Relaxed structures from a DFT study of these cases:
- the reaction Y* + F* + H2(g) → YH* + HF(g) at a top Y atom (originally bonded to 8 F) on YF3(010)
- the reaction YH* + 2 F* → Y vacancy + YHF2(g) at a top Y atom (originally bonded to 8 F) on YF3(010)
- the reaction Y* + 3 F* → Y vacancy + YF3(g) at a top Y atom (originally bonded to 8 F) on YF3(010)
- the reaction Y* + 3 F* + H2(g) → Y vacancy + YHF2(g) + HF(g) at a top Y atom (originally bonded to 8 F) on YF3(010)
- the etch reaction YF3(s) + H2(g) → YHF2(g) + HF(g) of bulk YF3 (Pnma)
- the reaction Y* + F* + SiH4(g) → YH* + SiH3F(g) at a top Y atom (originally bonded to 8 F) on YF3(010)
- the reaction Y* + 3 F* + SiH4(g) → Y vacancy + YHF2(g) + SiH3F(g) at a top Y atom (originally bonded to 8 F) on YF3(010)
- a top Y atom (originally bonded to 8 F) carrying 1 H (the surface has 1 F fewer) on YF3(010)

They can include metastable forms and reference structures, such as a clean host or a free molecule. Learned potentials proposed many of the starting structures, and made any amorphous part.

A slab (107 F, 1 H and 36 Y atoms), relaxed in r2SCAN+rVV10 with the first 36 atoms held:
144
Lattice="13.0249 0 0 4.3416 12.7437 0 0 0 30" pbc="T T F"
F 1.567 1.014 6
F 5.909 1.014 6
F 10.25 1.014 6
F 4.946 4.2 6
F 9.287 4.2 6
F 13.629 4.2 6
F 5.909 7.386 6
F 10.25 7.386 6
F 14.592 7.386 6
F 4.946 10.572 6
F 9.287 10.572 6
F 13.629 10.572 6
F 3.89 0.137 7.216
F 8.231 0.137 7.216
F 12.573 0.137 7.216
F 2.623 3.323 7.216
F 6.965 3.323 7.216
F 11.306 3.323 7.216
F 3.889 6.509 7.216
F 8.231 6.509 7.216
F 12.573 6.509 7.216
F 6.965 9.695 7.216
F 11.306 9.695 7.216
F 15.648 9.695 7.216
Y 4.694 2.387 7.258
Y 9.035 2.386 7.258
Y 13.377 2.387 7.258
Y 6.161 5.572 7.258
Y 10.502 5.572 7.258
Y 14.844 5.572 7.258
Y 4.694 8.758 7.258
Y 9.035 8.758 7.258
Y 13.377 8.758 7.258
Y 6.161 11.944 7.258
Y 10.502 11.944 7.258
Y 14.844 11.944 7.258
F 1.619 1.057 8.572
F 5.961 1.058 8.571
F 10.303 1.057 8.572
F 4.893 4.243 8.572
F 9.235 4.244 8.572
F 13.577 4.243 8.571
F 5.961 7.429 8.572
F 10.303 7.429 8.571
F 14.644 7.428 8.572
F 4.893 10.615 8.572
F 9.234 10.615 8.572
F 13.576 10.615 8.572
F 3.82 2.142 9.391
F 8.162 2.142 9.39
F 12.503 2.142 9.392
F 2.692 5.327 9.391
F 7.034 5.327 9.391
F 11.376 5.327 9.389
F 3.821 8.513 9.391
F 8.162 8.513 9.391
F 12.504 8.513 9.39
F 7.033 11.7 9.391
F 11.376 11.7 9.391
F 15.717 11.699 9.391
Y 2.461 0.832 10.686
Y 6.803 0.832 10.685
Y 11.145 0.832 10.686
F 1.794 3.046 10.687
F 6.136 3.046 10.685
F 10.476 3.047 10.686
Y 4.051 4.018 10.686
Y 8.392 4.019 10.684
Y 12.735 4.018 10.684
F 4.718 6.231 10.686
F 9.06 6.232 10.685
F 13.401 6.231 10.686
Y 2.463 7.203 10.685
Y 6.803 7.204 10.686
Y 11.146 7.204 10.684
F 6.136 9.418 10.685
F 10.478 9.419 10.684
F 14.82 9.418 10.686
Y 4.05 10.39 10.686
Y 8.392 10.39 10.685
Y 12.734 10.39 10.685
F 4.717 12.605 10.687
F 9.06 12.604 10.685
F 13.402 12.604 10.686
F 3.819 2.141 11.98
F 8.162 2.144 11.976
F 12.499 2.145 11.983
F 2.692 5.325 11.98
F 7.035 5.326 11.979
F 11.372 5.324 11.975
F 3.822 8.512 11.979
F 8.16 8.514 11.979
F 12.506 8.512 11.978
F 7.033 11.7 11.98
F 11.376 11.699 11.979
F 15.717 11.699 11.98
F 1.616 1.058 12.8
F 5.962 1.057 12.799
F 10.307 1.058 12.798
F 4.895 4.241 12.8
F 9.232 4.244 12.809
F 13.573 4.243 12.801
F 5.962 7.426 12.8
F 10.302 7.432 12.793
F 14.647 7.429 12.799
F 4.893 10.614 12.799
F 9.235 10.615 12.798
F 13.577 10.614 12.799
Y 4.692 2.384 14.114
Y 9.035 2.389 14.108
Y 13.372 2.386 14.115
Y 6.166 5.569 14.115
Y 10.504 5.571 14.106
Y 14.844 5.571 14.114
Y 4.695 8.757 14.113
Y 9.036 8.758 14.112
Y 13.379 8.757 14.113
Y 6.16 11.944 14.113
Y 10.504 11.943 14.112
Y 14.841 11.945 14.114
F 3.887 0.138 14.155
F 8.232 0.129 14.155
F 12.57 0.137 14.156
F 2.622 3.323 14.156
F 6.968 3.319 14.155
F 11.29 3.332 14.168
F 3.891 6.506 14.157
F 8.235 6.51 14.15
F 12.578 6.507 14.152
F 6.966 9.695 14.154
F 11.308 9.694 14.153
F 15.649 9.694 14.154
H 9.284 4.201 15.334
F 1.564 1.015 15.37
F 5.906 1.011 15.371
F 10.25 1.018 15.369
F 4.948 4.198 15.371
F 13.628 4.197 15.371
F 5.911 7.384 15.371
F 10.254 7.385 15.367
F 14.595 7.386 15.371
F 4.947 10.571 15.37
F 9.288 10.571 15.37
F 13.632 10.569 15.373

A slab (107 F, 1 H and 36 Y atoms), relaxed in r2SCAN+rVV10 with the first 36 atoms held:
144
Lattice="13.0249 0 0 4.3416 12.7437 0 0 0 30" pbc="T T F"
F 1.567 1.014 6
F 5.909 1.014 6
F 10.25 1.014 6
F 4.946 4.2 6
F 9.287 4.2 6
F 13.629 4.2 6
F 5.909 7.386 6
F 10.25 7.386 6
F 14.592 7.386 6
F 4.946 10.572 6
F 9.287 10.572 6
F 13.629 10.572 6
F 3.89 0.137 7.216
F 8.231 0.137 7.216
F 12.573 0.137 7.216
F 2.623 3.323 7.216
F 6.965 3.323 7.216
F 11.306 3.323 7.216
F 3.889 6.509 7.216
F 8.231 6.509 7.216
F 12.573 6.509 7.216
F 6.965 9.695 7.216
F 11.306 9.695 7.216
F 15.648 9.695 7.216
Y 4.694 2.387 7.258
Y 9.035 2.386 7.258
Y 13.377 2.387 7.258
Y 6.161 5.572 7.258
Y 10.502 5.572 7.258
Y 14.844 5.572 7.258
Y 4.694 8.758 7.258
Y 9.035 8.758 7.258
Y 13.377 8.758 7.258
Y 6.161 11.944 7.258
Y 10.502 11.944 7.258
Y 14.844 11.944 7.258
F 1.62 1.057 8.571
F 5.962 1.059 8.571
F 10.303 1.057 8.571
F 4.892 4.244 8.572
F 9.235 4.243 8.57
F 13.574 4.246 8.573
F 5.961 7.429 8.572
F 10.304 7.425 8.571
F 14.644 7.427 8.574
F 4.894 10.614 8.572
F 9.236 10.615 8.571
F 13.576 10.615 8.571
F 3.82 2.142 9.39
F 8.165 2.142 9.39
F 12.503 2.143 9.391
F 2.691 5.33 9.392
F 7.034 5.329 9.39
F 11.373 5.323 9.396
F 3.821 8.513 9.391
F 8.163 8.513 9.39
F 12.507 8.511 9.391
F 7.036 11.699 9.39
F 11.376 11.7 9.39
F 15.719 11.699 9.39
Y 2.461 0.834 10.684
Y 6.806 0.833 10.684
Y 11.149 0.832 10.683
F 1.794 3.049 10.694
F 6.136 3.047 10.682
F 10.485 3.053 10.687
Y 4.048 4.018 10.685
Y 8.394 4.021 10.68
Y 12.718 4.026 10.693
F 4.719 6.232 10.687
F 9.066 6.228 10.681
F 13.389 6.231 10.699
Y 2.463 7.206 10.685
Y 6.805 7.205 10.685
Y 11.154 7.189 10.688
F 6.139 9.417 10.686
F 10.482 9.419 10.689
F 14.821 9.419 10.685
Y 4.054 10.391 10.685
Y 8.398 10.39 10.684
Y 12.731 10.387 10.684
F 4.721 12.604 10.683
F 9.063 12.605 10.684
F 13.403 12.605 10.684
H 11.38 5.349 11.95
F 3.825 2.139 11.978
F 8.166 2.148 11.977
F 12.508 2.139 11.98
F 2.688 5.327 11.979
F 7.041 5.327 11.98
F 3.825 8.514 11.978
F 8.17 8.51 11.977
F 12.51 8.514 11.98
F 7.037 11.699 11.977
F 11.377 11.701 11.979
F 15.722 11.701 11.979
F 1.624 1.054 12.798
F 5.966 1.06 12.798
F 10.305 1.059 12.794
F 4.896 4.245 12.796
F 9.269 4.249 12.774
F 13.549 4.261 12.799
F 5.964 7.429 12.797
F 10.313 7.408 12.782
F 14.655 7.437 12.798
F 4.897 10.616 12.799
F 9.237 10.615 12.798
F 13.581 10.619 12.796
Y 4.696 2.387 14.108
Y 9.042 2.392 14.105
Y 13.384 2.385 14.108
F 2.619 3.325 14.138
F 6.974 3.33 14.148
F 11.316 3.321 14.144
Y 6.167 5.574 14.111
Y 10.53 5.568 14.082
Y 14.845 5.576 14.109
F 8.235 6.516 14.147
F 12.587 6.505 14.129
Y 4.698 8.759 14.112
Y 9.044 8.752 14.106
Y 13.383 8.764 14.108
F 11.311 9.693 14.145
Y 6.169 11.942 14.111
Y 10.506 11.944 14.111
Y 14.847 11.949 14.111
F 3.896 0.135 14.152
F 8.234 0.141 14.152
F 12.577 0.139 14.156
F 3.891 6.51 14.154
F 6.972 9.691 14.152
F 15.652 9.698 14.155
F 9.297 4.209 15.348
F 10.273 7.382 15.348
F 1.577 1.015 15.367
F 5.911 1.018 15.368
F 10.252 1.021 15.367
F 4.949 4.198 15.366
F 13.634 4.201 15.368
F 5.91 7.386 15.37
F 14.588 7.386 15.37
F 4.954 10.571 15.37
F 9.295 10.566 15.368
F 13.63 10.577 15.368

A slab (107 F, 1 H and 36 Y atoms), relaxed in r2SCAN+rVV10 with the first 36 atoms held:
144
Lattice="13.0249 0 0 4.3416 12.7437 0 0 0 30" pbc="T T F"
F 1.567 1.014 6
F 5.909 1.014 6
F 10.25 1.014 6
F 4.946 4.2 6
F 9.287 4.2 6
F 13.629 4.2 6
F 5.909 7.386 6
F 10.25 7.386 6
F 14.592 7.386 6
F 4.946 10.572 6
F 9.287 10.572 6
F 13.629 10.572 6
F 3.89 0.137 7.216
F 8.231 0.137 7.216
F 12.573 0.137 7.216
F 2.623 3.323 7.216
F 6.965 3.323 7.216
F 11.306 3.323 7.216
F 3.889 6.509 7.216
F 8.231 6.509 7.216
F 12.573 6.509 7.216
F 6.965 9.695 7.216
F 11.306 9.695 7.216
F 15.648 9.695 7.216
Y 4.694 2.387 7.258
Y 9.035 2.386 7.258
Y 13.377 2.387 7.258
Y 6.161 5.572 7.258
Y 10.502 5.572 7.258
Y 14.844 5.572 7.258
Y 4.694 8.758 7.258
Y 9.035 8.758 7.258
Y 13.377 8.758 7.258
Y 6.161 11.944 7.258
Y 10.502 11.944 7.258
Y 14.844 11.944 7.258
F 1.62 1.057 8.571
F 5.961 1.058 8.572
F 10.303 1.057 8.571
F 4.893 4.243 8.572
F 9.234 4.244 8.572
F 13.576 4.243 8.572
F 5.961 7.429 8.572
F 10.303 7.43 8.571
F 14.645 7.429 8.572
F 4.893 10.615 8.571
F 9.234 10.615 8.572
F 13.576 10.615 8.571
F 3.82 2.142 9.392
F 8.162 2.142 9.391
F 12.504 2.141 9.393
F 2.693 5.327 9.391
F 7.034 5.327 9.392
F 11.376 5.328 9.39
F 3.821 8.512 9.391
F 8.163 8.514 9.391
F 12.504 8.514 9.39
F 7.034 11.7 9.392
F 11.375 11.7 9.391
F 15.717 11.698 9.39
Y 2.461 0.832 10.686
Y 6.804 0.834 10.686
Y 11.144 0.83 10.684
F 1.792 3.045 10.685
F 6.136 3.047 10.685
F 10.477 3.046 10.684
Y 4.051 4.017 10.686
Y 8.394 4.019 10.686
Y 12.732 4.018 10.685
F 4.718 6.231 10.687
F 9.061 6.233 10.684
F 13.403 6.231 10.685
Y 2.462 7.203 10.685
Y 6.804 7.204 10.686
Y 11.146 7.206 10.683
F 6.137 9.418 10.684
F 10.478 9.42 10.685
F 14.819 9.417 10.684
Y 4.051 10.389 10.685
Y 8.393 10.391 10.686
Y 12.734 10.39 10.685
F 4.717 12.605 10.685
F 9.06 12.605 10.687
F 13.401 12.604 10.682
F 3.818 2.142 11.982
F 8.162 2.145 11.979
F 12.495 2.142 11.986
F 2.69 5.324 11.98
F 7.037 5.329 11.981
F 11.377 5.331 11.976
F 3.821 8.512 11.979
F 8.161 8.514 11.98
F 12.505 8.513 11.978
F 7.034 11.7 11.98
F 11.376 11.702 11.98
F 15.717 11.696 11.978
F 10.297 1.048 12.794
F 1.615 1.058 12.798
F 5.963 1.061 12.801
F 4.897 4.241 12.8
F 9.242 4.246 12.803
F 13.572 4.237 12.8
F 5.962 7.43 12.8
F 10.302 7.433 12.796
F 14.647 7.428 12.799
F 4.894 10.614 12.798
F 9.236 10.616 12.8
F 13.577 10.614 12.799
Y 4.693 2.388 14.115
Y 9.046 2.386 14.111
Y 13.368 2.384 14.112
H 11.292 3.316 14.131
Y 6.16 5.574 14.114
Y 10.511 5.575 14.109
Y 14.841 5.571 14.113
F 12.579 6.511 14.148
Y 4.694 8.758 14.113
Y 9.036 8.758 14.114
Y 13.378 8.758 14.112
Y 6.16 11.945 14.112
Y 10.505 11.945 14.113
Y 14.845 11.941 14.113
F 3.888 0.14 14.156
F 8.235 0.131 14.159
F 12.572 0.133 14.151
F 2.623 3.33 14.162
F 6.978 3.336 14.165
F 3.888 6.507 14.153
F 8.231 6.506 14.165
F 6.965 9.695 14.156
F 11.309 9.697 14.153
F 15.648 9.692 14.153
F 1.56 1.015 15.37
F 5.908 1.016 15.371
F 10.258 1.014 15.37
F 4.947 4.2 15.373
F 9.343 4.185 15.374
F 13.607 4.196 15.364
F 5.905 7.387 15.373
F 10.258 7.39 15.368
F 14.592 7.383 15.371
F 4.944 10.573 15.369
F 9.29 10.572 15.371
F 13.633 10.569 15.373

A molecule (2 F, 1 H and 1 Y atoms), relaxed in r2SCAN+rVV10:
4
pbc="F F F"
Y -0.134 0.008 0.275
H -1.627 -0.301 -1.01
F 1.094 -1.523 0.524
F 0.667 1.816 0.212
